Relaxed structures: bilayer Cu2WS4

The layers stand free in vacuum.

One layer alone (2 Cu, 4 S and 1 W atoms), relaxed in r2SCAN+rVV10:
7
Lattice="5.3883 0 0 0 5.3883 0 0 0 22.68" pbc="T T F"
S 1.407 1.407 12.592
S 3.981 3.981 12.592
Cu 2.694 0 13.884
Cu 0 2.694 13.884
W 2.694 2.694 13.884
S 3.981 1.407 15.176
S 1.407 3.981 15.176
